Relaxed structures from a DFT study of the reaction H* + H* → H2(g) (recombinative desorption) at neighbouring atoms of two dimers in one row (Ge-H and Ge-H) on otherwise clean Ge(001)-2×1, with one As atom as the first atom's partner in its dimer

They can include metastable forms and reference structures, such as a clean host or a free molecule. Learned potentials proposed many of the starting structures, and made any amorphous part.

A slab (AsGe111H34, net moment 1 μB), relaxed in r2SCAN+rVV10 with the first 64 atoms held:
146
Lattice="16.001 0 0 0 16.001 0 0 0 22.5" pbc="T T F"
H 2 0.829 6
H 6 0.829 6
H 10.001 0.829 6
H 14.001 0.829 6
H 2 3.171 6
H 6 3.171 6
H 10.001 3.171 6
H 14.001 3.171 6
H 2 4.829 6
H 6 4.829 6
H 10.001 4.829 6
H 14.001 4.829 6
H 2 7.171 6
H 6 7.171 6
H 10.001 7.171 6
H 14.001 7.171 6
H 2 8.83 6
H 6 8.83 6
H 10.001 8.83 6
H 14.001 8.83 6
H 2 11.172 6
H 6 11.172 6
H 10.001 11.172 6
H 14.001 11.172 6
H 2 12.83 6
H 6 12.83 6
H 10.001 12.83 6
H 14.001 12.83 6
H 2 15.172 6
H 6 15.172 6
H 10.001 15.172 6
H 14.001 15.172 6
Ge 2 2 7
Ge 6 2 7
Ge 10.001 2 7
Ge 14.001 2 7
Ge 2 6 7
Ge 6 6 7
Ge 10.001 6 7
Ge 14.001 6 7
Ge 2 10.001 7
Ge 6 10.001 7
Ge 10.001 10.001 7
Ge 14.001 10.001 7
Ge 2 14.001 7
Ge 6 14.001 7
Ge 10.001 14.001 7
Ge 14.001 14.001 7
Ge 0 2 8.414
Ge 4 2 8.414
Ge 8.001 2 8.414
Ge 12.001 2 8.414
Ge 0 6 8.414
Ge 4 6 8.414
Ge 8.001 6 8.414
Ge 12.001 6 8.414
Ge 0 10.001 8.414
Ge 4 10.001 8.414
Ge 8.001 10.001 8.414
Ge 12.001 10.001 8.414
Ge 0 14.001 8.414
Ge 4 14.001 8.414
Ge 8.001 14.001 8.414
Ge 12.001 14.001 8.414
Ge 4.021 0 9.828
Ge 7.945 0.001 9.827
Ge 12.013 0.003 9.823
Ge 15.942 0.001 9.822
Ge 4.06 4 9.823
Ge 7.985 3.996 9.82
Ge 12.06 3.999 9.824
Ge 15.979 4.003 9.831
Ge 4.014 8 9.826
Ge 7.948 8.002 9.816
Ge 12.022 8 9.817
Ge 15.945 7.999 9.819
Ge 4.063 12 9.826
Ge 7.981 12.003 9.821
Ge 12.051 12.001 9.823
Ge 15.982 11.998 9.831
Ge 1.972 0 11.143
Ge 2.029 4.002 11.145
Ge 10.026 3.997 11.14
Ge 1.969 8 11.148
Ge 9.981 8.009 11.13
Ge 2.031 12.001 11.147
Ge 10.021 12.013 11.142
Ge 9.978 0 11.154
Ge 13.973 0.007 11.322
Ge 6.031 3.993 11.326
Ge 14.018 4.012 11.345
Ge 5.982 8.003 11.319
Ge 13.982 7.99 11.319
Ge 6.03 12.004 11.336
Ge 14.013 11.989 11.333
Ge 5.979 15.994 11.337
Ge 2.002 2 12.531
Ge 10.005 2.004 12.543
Ge 2 6 12.539
Ge 10.024 6.004 12.486
Ge 2 10.001 12.537
Ge 9.979 10.012 12.494
Ge 2.001 14.003 12.536
Ge 9.958 14.004 12.531
Ge 6.002 1.998 12.797
Ge 14.003 2.001 12.794
Ge 5.993 6.003 12.773
Ge 13.977 6.015 12.813
Ge 6.002 9.99 12.789
Ge 14 9.979 12.791
Ge 6.019 14 12.81
Ge 14.013 14.002 12.772
Ge 11.862 9.921 14.049
Ge 8.088 1.846 14.145
Ge 0.091 1.87 14.127
Ge 3.911 2.127 14.128
Ge 11.921 2.156 14.141
Ge 3.917 5.87 14.134
Ge 8.117 6.016 14.058
Ge 11.844 5.977 14.101
Ge 0.08 6.131 14.131
Ge 0.085 9.862 14.135
Ge 8.125 10.002 14.073
Ge 3.915 10.129 14.131
Ge 3.919 13.869 14.127
Ge 11.915 13.943 14.082
Ge 0.087 14.13 14.129
Ge 8.116 14.09 14.136
Ge 10.975 0.039 14.935
Ge 9.056 3.943 14.93
Ge 0.985 4.002 14.914
Ge 3.016 8 14.919
Ge 0.98 11.996 14.914
Ge 3.015 15.996 14.915
Ge 8.885 8.001 15.292
Ge 8.721 12.022 15.317
Ge 11.236 11.94 15.361
As 11.387 7.981 15.513
Ge 0.622 0 15.743
Ge 3.377 3.996 15.744
Ge 11.431 4.068 15.721
Ge 0.626 7.994 15.749
Ge 3.372 12.002 15.741
Ge 8.593 15.972 15.743
H 8.372 7.972 16.743
H 8.196 11.975 16.763

A slab (AsGe111H34, net moment 1 μB), relaxed in r2SCAN+rVV10 with the first 64 atoms held:
146
Lattice="16.001 0 0 0 16.001 0 0 0 22.5" pbc="T T F"
H 2 0.829 6
H 6 0.829 6
H 10.001 0.829 6
H 14.001 0.829 6
H 2 3.171 6
H 6 3.171 6
H 10.001 3.171 6
H 14.001 3.171 6
H 2 4.829 6
H 6 4.829 6
H 10.001 4.829 6
H 14.001 4.829 6
H 2 7.171 6
H 6 7.171 6
H 10.001 7.171 6
H 14.001 7.171 6
H 2 8.83 6
H 6 8.83 6
H 10.001 8.83 6
H 14.001 8.83 6
H 2 11.172 6
H 6 11.172 6
H 10.001 11.172 6
H 14.001 11.172 6
H 2 12.83 6
H 6 12.83 6
H 10.001 12.83 6
H 14.001 12.83 6
H 2 15.172 6
H 6 15.172 6
H 10.001 15.172 6
H 14.001 15.172 6
Ge 2 2 7
Ge 6 2 7
Ge 10.001 2 7
Ge 14.001 2 7
Ge 2 6 7
Ge 6 6 7
Ge 10.001 6 7
Ge 14.001 6 7
Ge 2 10.001 7
Ge 6 10.001 7
Ge 10.001 10.001 7
Ge 14.001 10.001 7
Ge 2 14.001 7
Ge 6 14.001 7
Ge 10.001 14.001 7
Ge 14.001 14.001 7
Ge 0 2 8.414
Ge 4 2 8.414
Ge 8.001 2 8.414
Ge 12.001 2 8.414
Ge 0 6 8.414
Ge 4 6 8.414
Ge 8.001 6 8.414
Ge 12.001 6 8.414
Ge 0 10.001 8.414
Ge 4 10.001 8.414
Ge 8.001 10.001 8.414
Ge 12.001 10.001 8.414
Ge 0 14.001 8.414
Ge 4 14.001 8.414
Ge 8.001 14.001 8.414
Ge 12.001 14.001 8.414
Ge 4.06 0.002 9.821
Ge 7.99 0.002 9.824
Ge 12.056 0 9.828
Ge 15.982 0 9.828
Ge 4.021 4.002 9.83
Ge 7.94 3.999 9.823
Ge 12.018 3.996 9.819
Ge 15.94 4.002 9.825
Ge 4.06 7.999 9.823
Ge 7.976 7.999 9.813
Ge 12.049 8.001 9.821
Ge 15.99 8.001 9.822
Ge 4.019 11.999 9.829
Ge 7.952 12.002 9.823
Ge 12.024 12.003 9.819
Ge 15.938 12 9.827
Ge 2.03 0.001 11.143
Ge 1.971 4.001 11.145
Ge 9.978 3.989 11.136
Ge 2.032 8.001 11.147
Ge 10.011 8.001 11.131
Ge 1.97 12 11.146
Ge 9.989 12.003 11.139
Ge 10.027 15.995 11.159
Ge 6.028 0.008 11.321
Ge 5.981 4.01 11.342
Ge 13.969 4.002 11.331
Ge 6.026 7.992 11.327
Ge 14.025 8.007 11.313
Ge 5.987 11.993 11.33
Ge 13.97 12.002 11.339
Ge 14.022 15.997 11.337
Ge 2.001 2 12.534
Ge 10.001 2 12.542
Ge 2.001 6 12.537
Ge 9.954 5.991 12.486
Ge 2 10.001 12.539
Ge 9.982 10.003 12.491
Ge 2.001 14.002 12.534
Ge 10.033 13.991 12.531
Ge 6.002 2.001 12.794
Ge 14.001 2.003 12.793
Ge 6.025 6.008 12.816
Ge 14.012 6.017 12.78
Ge 6.004 9.989 12.789
Ge 13.999 9.986 12.792
Ge 5.988 14.006 12.774
Ge 13.988 14.001 12.808
Ge 11.871 6.106 14.038
Ge 11.858 9.943 14.049
Ge 3.913 1.874 14.129
Ge 11.914 1.888 14.137
Ge 0.088 2.128 14.129
Ge 8.086 2.152 14.142
Ge 0.088 5.873 14.136
Ge 8.147 5.909 14.12
Ge 3.919 6.134 14.131
Ge 3.917 9.869 14.133
Ge 8.127 9.993 14.069
Ge 0.084 10.128 14.134
Ge 0.086 13.87 14.125
Ge 8.09 13.977 14.08
Ge 3.913 14.133 14.13
Ge 11.893 14.079 14.137
Ge 9.044 0.053 14.929
Ge 3.015 4.005 14.916
Ge 10.973 4.003 14.942
Ge 0.99 8.002 14.922
Ge 3.017 12.001 14.915
Ge 0.986 15.998 14.914
Ge 8.829 7.974 15.276
Ge 8.802 11.987 15.329
Ge 11.308 11.989 15.333
As 11.346 8.009 15.526
Ge 3.378 0.004 15.744
Ge 0.622 3.996 15.745
Ge 8.589 4.033 15.741
Ge 3.38 8 15.749
Ge 0.625 12.003 15.743
Ge 11.425 15.99 15.731
H 8.367 8.009 16.747
H 8.226 11.997 16.755

A slab (AsGe111H34, net moment 1 μB), relaxed in r2SCAN+rVV10 with the first 64 atoms held:
146
Lattice="16.001 0 0 0 16.001 0 0 0 25" pbc="T T F"
H 2 0.829 6
H 6 0.829 6
H 10.001 0.829 6
H 14.001 0.829 6
H 2 3.171 6
H 6 3.171 6
H 10.001 3.171 6
H 14.001 3.171 6
H 2 4.829 6
H 6 4.829 6
H 10.001 4.829 6
H 14.001 4.829 6
H 2 7.171 6
H 6 7.171 6
H 10.001 7.171 6
H 14.001 7.171 6
H 2 8.83 6
H 6 8.83 6
H 10.001 8.83 6
H 14.001 8.83 6
H 2 11.172 6
H 6 11.172 6
H 10.001 11.172 6
H 14.001 11.172 6
H 2 12.83 6
H 6 12.83 6
H 10.001 12.83 6
H 14.001 12.83 6
H 2 15.172 6
H 6 15.172 6
H 10.001 15.172 6
H 14.001 15.172 6
Ge 2 2 7
Ge 6 2 7
Ge 10.001 2 7
Ge 14.001 2 7
Ge 2 6 7
Ge 6 6 7
Ge 10.001 6 7
Ge 14.001 6 7
Ge 2 10.001 7
Ge 6 10.001 7
Ge 10.001 10.001 7
Ge 14.001 10.001 7
Ge 2 14.001 7
Ge 6 14.001 7
Ge 10.001 14.001 7
Ge 14.001 14.001 7
Ge 0 2 8.414
Ge 4 2 8.414
Ge 8.001 2 8.414
Ge 12.001 2 8.414
Ge 0 6 8.414
Ge 4 6 8.414
Ge 8.001 6 8.414
Ge 12.001 6 8.414
Ge 0 10.001 8.414
Ge 4 10.001 8.414
Ge 8.001 10.001 8.414
Ge 12.001 10.001 8.414
Ge 0 14.001 8.414
Ge 4 14.001 8.414
Ge 8.001 14.001 8.414
Ge 12.001 14.001 8.414
Ge 4.021 -0.001 9.828
Ge 7.945 0.001 9.827
Ge 12.014 0.002 9.823
Ge 15.943 0.001 9.822
Ge 4.06 4 9.823
Ge 7.985 3.997 9.82
Ge 12.06 3.999 9.824
Ge 15.979 4.003 9.831
Ge 4.014 8 9.826
Ge 7.947 8.003 9.816
Ge 12.022 8 9.817
Ge 15.946 7.999 9.819
Ge 4.063 12 9.826
Ge 7.981 12.003 9.821
Ge 12.052 12 9.823
Ge 15.983 11.999 9.83
Ge 1.972 0.001 11.144
Ge 2.029 4.003 11.146
Ge 10.026 3.998 11.14
Ge 1.97 8 11.148
Ge 9.981 8.008 11.128
Ge 2.031 12.002 11.147
Ge 10.021 12.013 11.142
Ge 9.978 0.001 11.153
Ge 13.973 0.007 11.322
Ge 6.03 3.993 11.326
Ge 14.018 4.012 11.344
Ge 5.982 8.003 11.319
Ge 13.982 7.989 11.318
Ge 6.03 12.004 11.336
Ge 14.014 11.988 11.333
Ge 5.979 15.994 11.337
Ge 2.001 2.002 12.531
Ge 10.003 2.005 12.541
Ge 1.999 6.001 12.541
Ge 10.023 6.004 12.487
Ge 2 10.002 12.537
Ge 9.979 10.011 12.493
Ge 2.002 14.004 12.536
Ge 9.958 14.005 12.531
Ge 6.001 1.998 12.797
Ge 14.002 2.002 12.794
Ge 5.992 6.003 12.774
Ge 13.978 6.014 12.813
Ge 6.001 9.99 12.789
Ge 14.001 9.978 12.79
Ge 6.018 14 12.809
Ge 14.015 14.002 12.771
Ge 11.862 9.918 14.047
Ge 8.086 1.848 14.144
Ge 0.09 1.87 14.128
Ge 3.91 2.126 14.129
Ge 11.919 2.155 14.139
Ge 3.916 5.868 14.136
Ge 8.116 6.016 14.059
Ge 11.844 5.977 14.101
Ge 0.08 6.131 14.133
Ge 0.085 9.861 14.136
Ge 8.125 10.001 14.072
Ge 3.915 10.126 14.132
Ge 3.919 13.868 14.128
Ge 11.917 13.942 14.081
Ge 0.087 14.129 14.129
Ge 8.115 14.091 14.136
Ge 10.974 0.036 14.93
Ge 9.055 3.944 14.931
Ge 0.984 4.002 14.917
Ge 3.016 7.997 14.921
Ge 0.98 11.995 14.914
Ge 3.014 15.994 14.915
Ge 8.885 8.001 15.292
Ge 8.72 12.022 15.316
Ge 11.235 11.939 15.355
As 11.386 7.98 15.514
Ge 0.622 0 15.744
Ge 3.376 3.995 15.745
Ge 11.43 4.067 15.719
Ge 3.372 12 15.742
Ge 8.593 15.973 15.742
Ge 0.626 7.993 15.751
H 8.371 7.974 16.743
H 8.199 11.974 16.764

A slab (AsGe111H32, net moment 1 μB), relaxed in r2SCAN+rVV10 with the first 64 atoms held:
144
Lattice="16.001 0 0 0 16.001 0 0 0 25" pbc="T T F"
H 2 0.829 6
H 6 0.829 6
H 10.001 0.829 6
H 14.001 0.829 6
H 2 3.171 6
H 6 3.171 6
H 10.001 3.171 6
H 14.001 3.171 6
H 2 4.829 6
H 6 4.829 6
H 10.001 4.829 6
H 14.001 4.829 6
H 2 7.171 6
H 6 7.171 6
H 10.001 7.171 6
H 14.001 7.171 6
H 2 8.83 6
H 6 8.83 6
H 10.001 8.83 6
H 14.001 8.83 6
H 2 11.172 6
H 6 11.172 6
H 10.001 11.172 6
H 14.001 11.172 6
H 2 12.83 6
H 6 12.83 6
H 10.001 12.83 6
H 14.001 12.83 6
H 2 15.172 6
H 6 15.172 6
H 10.001 15.172 6
H 14.001 15.172 6
Ge 2 2 7
Ge 6 2 7
Ge 10.001 2 7
Ge 14.001 2 7
Ge 2 6 7
Ge 6 6 7
Ge 10.001 6 7
Ge 14.001 6 7
Ge 2 10.001 7
Ge 6 10.001 7
Ge 10.001 10.001 7
Ge 14.001 10.001 7
Ge 2 14.001 7
Ge 6 14.001 7
Ge 10.001 14.001 7
Ge 14.001 14.001 7
Ge 0 2 8.414
Ge 4 2 8.414
Ge 8.001 2 8.414
Ge 12.001 2 8.414
Ge 0 6 8.414
Ge 4 6 8.414
Ge 8.001 6 8.414
Ge 12.001 6 8.414
Ge 0 10.001 8.414
Ge 4 10.001 8.414
Ge 8.001 10.001 8.414
Ge 12.001 10.001 8.414
Ge 0 14.001 8.414
Ge 4 14.001 8.414
Ge 8.001 14.001 8.414
Ge 12.001 14.001 8.414
Ge 4.064 0 9.823
Ge 7.989 0 9.825
Ge 12.063 0 9.824
Ge 15.986 0 9.827
Ge 4.017 4.001 9.827
Ge 7.941 4 9.825
Ge 12.016 3.997 9.819
Ge 15.938 4.001 9.824
Ge 4.065 8 9.826
Ge 7.976 8.001 9.818
Ge 12.052 8 9.821
Ge 15.991 8.001 9.822
Ge 4.017 11.999 9.827
Ge 7.941 12.002 9.825
Ge 12.016 12.003 9.819
Ge 15.938 12 9.824
Ge 2.032 0.001 11.144
Ge 10.034 0.001 11.148
Ge 1.968 4 11.145
Ge 9.977 3.995 11.141
Ge 2.033 8.001 11.147
Ge 10.016 8.002 11.134
Ge 1.968 12.001 11.144
Ge 9.977 12.006 11.141
Ge 6.031 0 11.329
Ge 14.026 0 11.334
Ge 5.976 4.006 11.336
Ge 13.967 3.999 11.33
Ge 6.029 8.001 11.337
Ge 14.026 8.001 11.313
Ge 5.975 11.996 11.336
Ge 13.966 12.003 11.33
Ge 1.998 2 12.535
Ge 9.997 2.001 12.536
Ge 1.998 6 12.535
Ge 9.955 6.002 12.503
Ge 1.997 10.002 12.537
Ge 9.956 10.001 12.505
Ge 1.998 14.001 12.533
Ge 9.997 14.002 12.533
Ge 5.997 2.001 12.789
Ge 13.995 2.002 12.795
Ge 6.011 6.004 12.808
Ge 14.009 6.011 12.782
Ge 6.011 9.998 12.806
Ge 14.009 9.99 12.781
Ge 5.998 14.001 12.791
Ge 13.995 13.999 12.797
Ge 3.912 1.872 14.129
Ge 11.907 1.876 14.136
Ge 0.084 2.128 14.129
Ge 8.082 2.126 14.128
Ge 0.086 5.87 14.135
Ge 8.12 5.904 14.119
Ge 3.913 6.131 14.13
Ge 11.875 6.094 14.053
Ge 3.914 9.871 14.13
Ge 11.875 9.907 14.055
Ge 0.085 10.127 14.135
Ge 8.118 10.095 14.12
Ge 0.085 13.869 14.128
Ge 8.084 13.872 14.127
Ge 3.91 14.131 14.128
Ge 11.905 14.126 14.135
Ge 0.984 -0.002 14.915
Ge 8.984 -0.001 14.917
Ge 3.012 4.002 14.916
Ge 10.963 3.99 14.934
Ge 0.986 7.999 14.922
Ge 3.012 12 14.915
Ge 10.961 12.012 14.934
Ge 8.787 8 15.252
As 11.303 8 15.534
Ge 3.374 0.001 15.743
Ge 11.375 0 15.749
Ge 0.62 3.996 15.745
Ge 8.582 4.014 15.723
Ge 3.376 8.001 15.746
Ge 0.62 12.002 15.745
Ge 8.581 11.986 15.724

A slab (AsGe111H32, net moment 1 μB), relaxed in r2SCAN+rVV10 with the first 64 atoms held:
144
Lattice="16.001 0 0 0 16.001 0 0 0 25" pbc="T T F"
H 2 0.829 6
H 6 0.829 6
H 10.001 0.829 6
H 14.001 0.829 6
H 2 3.171 6
H 6 3.171 6
H 10.001 3.171 6
H 14.001 3.171 6
H 2 4.829 6
H 6 4.829 6
H 10.001 4.829 6
H 14.001 4.829 6
H 2 7.171 6
H 6 7.171 6
H 10.001 7.171 6
H 14.001 7.171 6
H 2 8.83 6
H 6 8.83 6
H 10.001 8.83 6
H 14.001 8.83 6
H 2 11.172 6
H 6 11.172 6
H 10.001 11.172 6
H 14.001 11.172 6
H 2 12.83 6
H 6 12.83 6
H 10.001 12.83 6
H 14.001 12.83 6
H 2 15.172 6
H 6 15.172 6
H 10.001 15.172 6
H 14.001 15.172 6
Ge 2 2 7
Ge 6 2 7
Ge 10.001 2 7
Ge 14.001 2 7
Ge 2 6 7
Ge 6 6 7
Ge 10.001 6 7
Ge 14.001 6 7
Ge 2 10.001 7
Ge 6 10.001 7
Ge 10.001 10.001 7
Ge 14.001 10.001 7
Ge 2 14.001 7
Ge 6 14.001 7
Ge 10.001 14.001 7
Ge 14.001 14.001 7
Ge 0 2 8.414
Ge 4 2 8.414
Ge 8.001 2 8.414
Ge 12.001 2 8.414
Ge 0 6 8.414
Ge 4 6 8.414
Ge 8.001 6 8.414
Ge 12.001 6 8.414
Ge 0 10.001 8.414
Ge 4 10.001 8.414
Ge 8.001 10.001 8.414
Ge 12.001 10.001 8.414
Ge 0 14.001 8.414
Ge 4 14.001 8.414
Ge 8.001 14.001 8.414
Ge 12.001 14.001 8.414
Ge 4.015 0 9.827
Ge 7.94 0 9.825
Ge 12.013 0 9.825
Ge 15.937 0 9.824
Ge 4.061 4 9.823
Ge 7.988 3.998 9.822
Ge 12.061 3.999 9.825
Ge 15.981 4.002 9.829
Ge 4.01 8 9.825
Ge 7.943 8.001 9.813
Ge 12.022 8 9.82
Ge 15.938 8.001 9.822
Ge 4.06 12.001 9.823
Ge 7.988 12.003 9.823
Ge 12.061 12.001 9.825
Ge 15.981 11.999 9.829
Ge 1.968 0 11.144
Ge 9.97 -0.001 11.15
Ge 2.03 4.001 11.144
Ge 10.027 3.998 11.147
Ge 1.966 8 11.148
Ge 9.972 7.999 11.126
Ge 2.03 12.001 11.144
Ge 10.028 12.003 11.148
Ge 5.975 0 11.333
Ge 13.971 0 11.331
Ge 6.033 3.994 11.325
Ge 14.023 4.01 11.341
Ge 5.98 8 11.317
Ge 13.978 8.001 11.33
Ge 6.032 12.006 11.325
Ge 14.023 11.99 11.341
Ge 2.002 2.001 12.531
Ge 10.006 1.999 12.538
Ge 2.001 5.999 12.537
Ge 10.036 6.009 12.504
Ge 2.001 10.002 12.535
Ge 10.036 9.99 12.502
Ge 2.002 14.001 12.534
Ge 10.006 14.002 12.541
Ge 6.005 2.001 12.798
Ge 14.004 2.002 12.791
Ge 5.991 6.004 12.776
Ge 13.986 6.013 12.807
Ge 5.99 9.997 12.776
Ge 13.986 9.988 12.809
Ge 6.005 14 12.796
Ge 14.004 13.999 12.79
Ge 0.09 1.871 14.126
Ge 8.095 1.854 14.138
Ge 3.914 2.131 14.128
Ge 11.922 2.143 14.133
Ge 3.915 5.871 14.133
Ge 8.109 6.029 14.073
Ge 11.868 5.98 14.109
Ge 0.083 6.133 14.13
Ge 0.085 9.867 14.13
Ge 8.109 9.973 14.071
Ge 11.867 10.023 14.108
Ge 3.914 10.132 14.133
Ge 3.916 13.872 14.129
Ge 11.923 13.86 14.135
Ge 0.089 14.128 14.128
Ge 8.092 14.149 14.14
Ge 3.015 0.001 14.914
Ge 11.025 0.001 14.929
Ge 0.986 4.004 14.914
Ge 9.055 3.952 14.92
Ge 3.016 8.001 14.918
Ge 0.987 11.997 14.914
Ge 9.053 12.05 14.919
Ge 8.937 8.001 15.327
As 11.447 8.002 15.503
Ge 0.625 0 15.741
Ge 3.378 3.998 15.745
Ge 11.429 4.06 15.715
Ge 0.628 8 15.745
Ge 11.427 11.943 15.713
Ge 3.379 12.004 15.745
Ge 8.631 0.001 15.756
